Relaxed structures: P-62m Yb3Si5(10-10) on Fd-3m LaMg2(100)

4 cells of Yb3Si5(10-10) on 3 of LaMg2(100), with [0001] along [001]; the film is strained by +4.3% and −4.1% in the plane and −0.7% along its normal. The learned potential PET-MAD placed the film on the substrate, for up to three pairs of terminations. DFT then relaxed up to 6 Å on each side of the interface, with the rest of the substrate held and the rest of the film rigid, and the same atoms of each slab alone.

The interface (18 La, 36 Mg, 40 Si and 24 Yb atoms), relaxed in r2SCAN+rVV10:
118
Lattice="6.1934 6.1934 0 -12.3869 6.1934 0 0 0 38.4" pbc="T T F"
Mg -10.855 6.196 7.624
Mg -7.731 6.193 7.625
Mg -4.662 6.196 7.624
Mg -1.537 6.193 7.625
Mg 1.531 6.196 7.624
Mg 4.656 6.193 7.625
La -0.009 3.093 8.668
La -6.202 9.287 8.668
La -0.009 9.287 8.668
Mg -3.097 1.57 9.676
Mg -3.101 4.625 9.674
Mg 3.092 4.624 9.674
Mg -9.291 7.764 9.676
Mg -3.097 7.764 9.676
Mg -3.101 10.818 9.674
La -0.006 0.003 10.644
La -6.199 6.197 10.644
La -0.006 6.197 10.644
Mg -4.644 3.096 11.848
Mg -1.548 3.099 11.844
Mg 1.549 3.096 11.848
Mg -7.742 9.293 11.844
Mg -4.644 9.29 11.848
Mg -1.548 9.293 11.844
La -9.29 6.193 12.908
La -3.097 6.193 12.908
La 3.097 6.193 12.908
Mg 0 1.548 14.002
Mg -6.193 4.645 14.002
Mg 0 4.645 14.002
Mg -6.193 7.742 14.002
Mg 0 7.742 14.002
Mg -6.193 10.838 14.002
La -3.085 3.104 15.187
La -9.255 9.261 15.199
La -3.131 9.302 15.219
Mg 4.597 6.13 16.103
Mg -4.597 6.243 16.106
Mg -1.556 6.219 16.088
Mg 1.575 6.173 16.07
Mg -10.86 6.165 16.211
Mg -7.729 6.214 16.217
La 0.023 3.091 17.305
La -0.017 9.29 17.322
La -6.197 9.274 18.049
Mg 2.93 7.792 18.242
Mg -2.89 4.627 18.269
Mg 3.065 4.525 18.484
Mg -9.25 4.687 18.472
Mg -9.402 7.706 18.484
Mg -3.008 7.838 18.539
La 0.063 6.192 18.996
La -0.347 0.526 19.1
La -5.854 5.633 19.101
Si 0 3.34 20.621
Si -3.057 6.08 20.735
Si 2.996 6.279 20.663
Si -4.793 7.899 20.69
Si -0.008 9.058 20.679
Si -7.641 10.672 20.76
Si -7.935 4.575 20.863
Si -10.736 7.775 20.995
Yb -3.189 3.117 21.169
Yb -7.815 7.724 21.314
Yb -4.718 10.942 21.338
Yb -0.167 6.268 21.685
Yb -0.842 0.786 22.677
Yb 2.296 3.934 22.661
Yb -5.501 5.423 22.685
Yb -2.424 8.513 22.671
Si -0.83 3.786 22.861
Si 2.336 6.955 22.893
Si -5.444 8.5 22.903
Si -8.564 5.413 22.987
Si 0.626 8.685 23.094
Si -2.55 5.522 23.185
Si -7.148 10.19 23.156
Si -10.261 7.151 23.333
Si 0.333 2.712 24.686
Si -7.423 4.25 24.719
Si 3.433 5.827 24.705
Si -4.328 7.369 24.701
Yb -2.997 2.932 24.761
Yb 0.129 6.011 24.81
Yb -7.611 7.588 24.79
Yb -4.546 10.664 24.797
Si -2.371 5.407 26.4
Si -10.113 6.956 26.4
Si 0.726 8.504 26.4
Si -7.016 10.052 26.4
Si -0.73 3.773 26.588
Si -8.471 5.322 26.588
Si 2.367 6.87 26.588
Si -5.375 8.419 26.588
Yb -0.744 0.699 26.65
Yb 2.352 3.795 26.65
Yb -5.389 5.343 26.65
Yb -2.293 8.44 26.65
Yb -3.038 2.985 28.619
Si -2.984 6.034 28.584
Yb 0.059 6.082 28.619
Si -10.725 7.583 28.584
Yb -7.683 7.63 28.619
Si 0.113 9.131 28.584
Si -7.629 10.679 28.584
Yb -4.587 10.727 28.619
Si 0.015 3.029 28.706
Si -7.727 4.577 28.706
Si 3.112 6.125 28.706
Si -4.63 7.674 28.706
Yb -0.64 0.594 30.513
Yb 2.457 3.691 30.513
Yb -5.285 5.239 30.513
Yb -2.189 8.336 30.513
Si -2.27 5.317 30.628
Si -10.012 6.865 30.628
Si 0.826 8.414 30.628
Si -6.915 9.962 30.628

The strained slab of P-62m Yb3Si5(10-10) alone (40 Si and 24 Yb atoms), relaxed in r2SCAN+rVV10:
64
Lattice="6.1934 6.1934 0 -12.3869 6.1934 0 0 0 23.04" pbc="T T F"
Si -0.063 3.105 6.626
Si -7.804 4.654 6.626
Si 3.034 6.202 6.626
Si -4.708 7.75 6.626
Si -3.053 6.106 6.788
Si -10.795 7.654 6.789
Si 0.043 9.202 6.788
Si -7.698 10.751 6.789
Yb -3.132 3.087 6.865
Yb -0.035 6.184 6.865
Yb -7.777 7.732 6.865
Yb -4.68 10.829 6.865
Yb -0.81 0.763 8.554
Yb 2.287 3.86 8.554
Yb -5.455 5.409 8.554
Yb -2.358 8.505 8.554
Si -0.78 3.833 8.746
Si -8.522 5.381 8.746
Si 2.317 6.929 8.746
Si -5.425 8.478 8.746
Si -2.458 5.517 9.037
Si -10.2 7.066 9.038
Si 0.639 8.614 9.037
Si -7.103 10.162 9.038
Si 0.273 2.774 10.6
Yb -3.006 2.957 10.646
Si -7.469 4.322 10.6
Si 3.37 5.871 10.6
Yb 0.091 6.053 10.646
Si -4.372 7.419 10.6
Yb -7.651 7.602 10.646
Yb -4.554 10.698 10.646
Si -2.394 5.433 12.31
Si -10.136 6.982 12.31
Si 0.702 8.53 12.31
Si -7.04 10.079 12.31
Si -0.753 3.8 12.498
Si -8.495 5.348 12.498
Si 2.344 6.896 12.498
Si -5.398 8.445 12.498
Yb -0.768 0.725 12.56
Yb 2.329 3.821 12.56
Yb -5.413 5.37 12.56
Yb -2.316 8.466 12.56
Yb -3.062 3.011 14.529
Si -3.007 6.06 14.494
Yb 0.035 6.108 14.529
Si -10.749 7.609 14.494
Yb -7.707 7.656 14.529
Si 0.09 9.157 14.494
Si -7.652 10.705 14.494
Yb -4.61 10.753 14.529
Si -0.009 3.055 14.616
Si -7.75 4.603 14.616
Si 3.088 6.151 14.616
Si -4.654 7.7 14.616
Yb -0.664 0.62 16.423
Yb 2.433 3.717 16.423
Yb -5.309 5.266 16.423
Yb -2.212 8.362 16.423
Si -2.294 5.343 16.538
Si -10.036 6.891 16.538
Si 0.803 8.44 16.538
Si -6.939 9.988 16.538

The interface (18 La, 36 Mg, 40 Si and 24 Yb atoms), relaxed in r2SCAN+rVV10:
118
Lattice="6.1934 6.1934 0 -12.3869 6.1934 0 0 0 38.4" pbc="T T F"
Mg -7.422 6.186 7.183
Mg -1.229 6.186 7.183
Mg 4.965 6.186 7.183
La -6.173 3.088 8.196
La 0.02 3.088 8.196
La -6.173 9.282 8.196
Mg -3.083 1.541 9.105
Mg -9.276 4.647 9.105
Mg -3.083 4.647 9.105
Mg 3.111 4.647 9.105
Mg -9.276 7.735 9.105
Mg -3.083 7.735 9.105
La -6.224 6.196 10.167
La -0.03 6.196 10.167
La 6.163 6.196 10.167
Mg -4.635 3.096 11.3
Mg -1.548 3.097 11.307
Mg 1.558 3.096 11.3
Mg -7.742 9.291 11.307
Mg -4.635 9.29 11.3
Mg -1.548 9.291 11.307
La -9.296 6.192 12.421
La -3.102 6.192 12.421
La 3.091 6.192 12.421
Mg 0 1.548 13.455
Mg -6.193 4.645 13.455
Mg 0 4.645 13.455
Mg -6.193 7.742 13.455
Mg 0 7.742 13.455
Mg -6.193 10.838 13.455
La -9.283 9.217 14.343
La -3.141 3.076 14.613
La -3.141 9.346 14.576
Mg -10.791 6.264 15.609
Mg 1.533 5.964 15.709
Mg 4.622 5.989 15.833
Mg -7.7 6.517 15.8
Mg -1.58 6.153 15.854
Mg -4.642 6.336 15.9
La -6.145 3.084 16.289
La -0.401 3.005 16.59
La -5.846 9.528 17.171
Mg 3.041 3.534 17.545
Mg -8.856 4.598 17.601
Mg 2.728 7.793 17.676
Mg -3.325 4.613 18.222
Mg -2.783 7.74 18.325
La -10.994 7.244 18.855
Mg 4.548 5.576 18.973
La 0.646 5.516 19.291
La -6.572 6.747 19.336
Mg -6.105 3.109 19.419
Mg -1.925 2.317 20
Mg -3.76 10.087 20.095
Si -9.153 6.295 21.141
Si -6.135 9.325 21.088
Si 1.624 7.85 21.195
Si 0.357 2.99 21.253
Si -1.438 4.699 21.253
Si 3.276 6.112 21.271
Si -4.357 7.651 21.277
Si -7.444 4.551 21.372
Yb -9.101 9.332 21.501
Yb -4.451 4.702 21.706
Yb -12.256 6.207 21.74
Yb -1.454 7.751 21.741
Yb 0.925 5.436 23.148
Yb -6.806 6.994 23.136
Yb -2.168 2.34 23.197
Yb -3.717 10.081 23.211
Si -9.855 6.971 23.331
Si -6.795 10.038 23.288
Si -2.126 5.395 23.397
Si 0.949 8.511 23.371
Si 0.846 2.472 23.608
Si 3.9 5.541 23.586
Si -3.822 7.104 23.638
Si -6.933 4.028 23.709
Si -5.691 8.946 25.143
Si -0.999 4.265 25.182
Yb -4.325 4.494 25.231
Si -8.762 5.854 25.153
Yb -12.068 6.047 25.191
Si 2.072 7.385 25.164
Yb -1.228 7.594 25.23
Yb -8.978 9.156 25.19
Si 0.926 2.336 26.849
Si -6.816 3.884 26.849
Si 4.022 5.432 26.849
Si -3.72 6.981 26.849
Si -2.078 5.347 27.036
Si -9.82 6.895 27.036
Si 1.018 8.444 27.036
Si -6.723 9.992 27.036
Yb -2.093 2.272 27.098
Yb 1.004 5.369 27.098
Yb -6.738 6.917 27.098
Yb -3.641 10.014 27.098
Si 0.313 2.962 29.033
Si -7.429 4.511 29.033
Si 3.41 6.059 29.033
Si -4.332 7.607 29.033
Yb -4.387 4.558 29.067
Yb -12.129 6.106 29.067
Yb -1.29 7.655 29.067
Yb -9.032 9.203 29.067
Si -1.334 4.602 29.154
Si -9.075 6.15 29.154
Si 1.763 7.699 29.154
Si -5.979 9.247 29.154
Yb -1.989 2.168 30.962
Yb 1.108 5.264 30.962
Yb -6.634 6.813 30.962
Yb -3.537 9.909 30.962
Si 1.026 2.245 31.076
Si -6.716 3.793 31.076
Si 4.123 5.342 31.076
Si -3.619 6.89 31.076

The interface (18 La, 36 Mg, 40 Si and 24 Yb atoms), relaxed in r2SCAN+rVV10:
118
Lattice="6.1934 6.1934 0 -12.3869 6.1934 0 0 0 38.4" pbc="T T F"
La -3.092 3.091 7.443
La -9.285 9.284 7.443
La -3.092 9.284 7.443
Mg -10.858 6.189 8.212
Mg -7.729 6.191 8.208
Mg -4.664 6.189 8.212
Mg -1.536 6.191 8.208
Mg 1.529 6.189 8.212
Mg 4.658 6.191 8.208
La 0 3.091 9.259
La -6.194 9.284 9.259
La 0 9.284 9.259
Mg -3.092 1.547 10.408
Mg -9.288 4.644 10.406
Mg -3.095 4.644 10.406
Mg 3.099 4.644 10.406
Mg -9.286 7.74 10.408
Mg -3.092 7.74 10.408
La -0.003 0.003 11.487
La -6.196 6.196 11.487
La -0.003 6.196 11.487
Mg -4.645 3.097 12.557
Mg -1.548 3.097 12.557
Mg 1.548 3.097 12.557
Mg -7.742 9.29 12.557
Mg -4.645 9.29 12.557
Mg -1.548 9.29 12.557
La -9.29 6.193 13.652
La -3.097 6.193 13.652
La 3.097 6.193 13.652
Mg 0.006 1.54 14.73
Mg 0.014 4.722 14.688
Mg -6.206 10.782 14.74
Mg 0.026 7.833 14.781
Mg -6.195 4.668 14.861
Mg -6.202 7.719 14.865
La -9.288 9.276 15.711
La -3.002 3.187 15.868
La -3.158 9.246 15.937
Mg 1.632 6.273 16.835
Mg -10.969 6.048 16.919
Mg -7.974 6.124 16.897
Mg 4.642 6.062 16.899
Mg -4.576 6.162 17.001
Mg -1.435 6.341 16.957
La -0.027 3.333 17.838
La -6.242 3.475 18.378
Mg -9.801 7.972 18.697
Mg -2.835 1.614 18.839
La -6.491 8.265 19.041
Mg -2.985 4.499 19.146
Mg -3.033 7.648 19.134
Mg -3.5 10.892 19.507
Mg 0.699 6.475 19.681
Si -4.647 2.747 20.917
Si 0.063 4.077 20.851
Si -7.393 5.551 20.872
Si -1.629 5.908 21.023
Si -9.061 7.256 20.994
Si -6.111 10.477 20.96
Yb 0.043 1.073 21.185
Yb 3.154 4.189 21.165
Si -4.441 8.762 21.248
Si 3.122 7.114 21.286
Yb -4.609 5.833 21.536
Yb -1.49 8.891 21.607
Yb -2.267 3.451 22.824
Yb -9.98 5.018 22.911
Yb -6.894 8.101 22.912
Yb 0.778 6.493 22.963
Si -9.971 8.042 23.009
Si -5.299 3.409 23.125
Si 0.725 3.532 23.147
Si -6.9 11.185 23.073
Si -2.278 6.538 23.209
Si -6.976 5.106 23.323
Si 3.779 6.699 23.554
Si -3.952 8.272 23.605
Yb 0.239 0.98 24.926
Si -4.193 2.277 24.92
Yb 3.295 4.034 24.928
Si -1.125 5.361 24.93
Si -8.898 6.985 24.892
Si -5.781 10.073 24.887
Yb -4.428 5.577 25.004
Yb -1.3 8.709 25.009
Si 0.835 3.433 26.605
Si -6.907 4.981 26.605
Si 3.932 6.53 26.605
Si -3.81 8.078 26.605
Si -5.265 3.348 26.792
Si -2.169 6.444 26.792
Si -9.91 7.993 26.792
Si -6.814 11.089 26.792
Yb -2.183 3.369 26.854
Yb 0.913 6.466 26.854
Yb -6.829 8.014 26.854
Yb -3.732 11.111 26.854
Yb 0.168 1.01 28.823
Si 0.222 4.06 28.789
Yb 3.264 4.107 28.823
Si -7.519 5.608 28.789
Yb -4.477 5.655 28.823
Si 3.319 7.157 28.789
Si -4.423 8.705 28.789
Yb -1.381 8.752 28.823
Si -4.521 2.603 28.91
Si -1.424 5.699 28.91
Si -9.166 7.248 28.91
Si -6.069 10.344 28.91
Yb -2.079 3.265 30.718
Yb 1.017 6.362 30.718
Yb -6.724 7.91 30.718
Yb -3.628 11.007 30.718
Si 0.936 3.343 30.832
Si -6.806 4.891 30.832
Si 4.032 6.439 30.832
Si -3.709 7.988 30.832
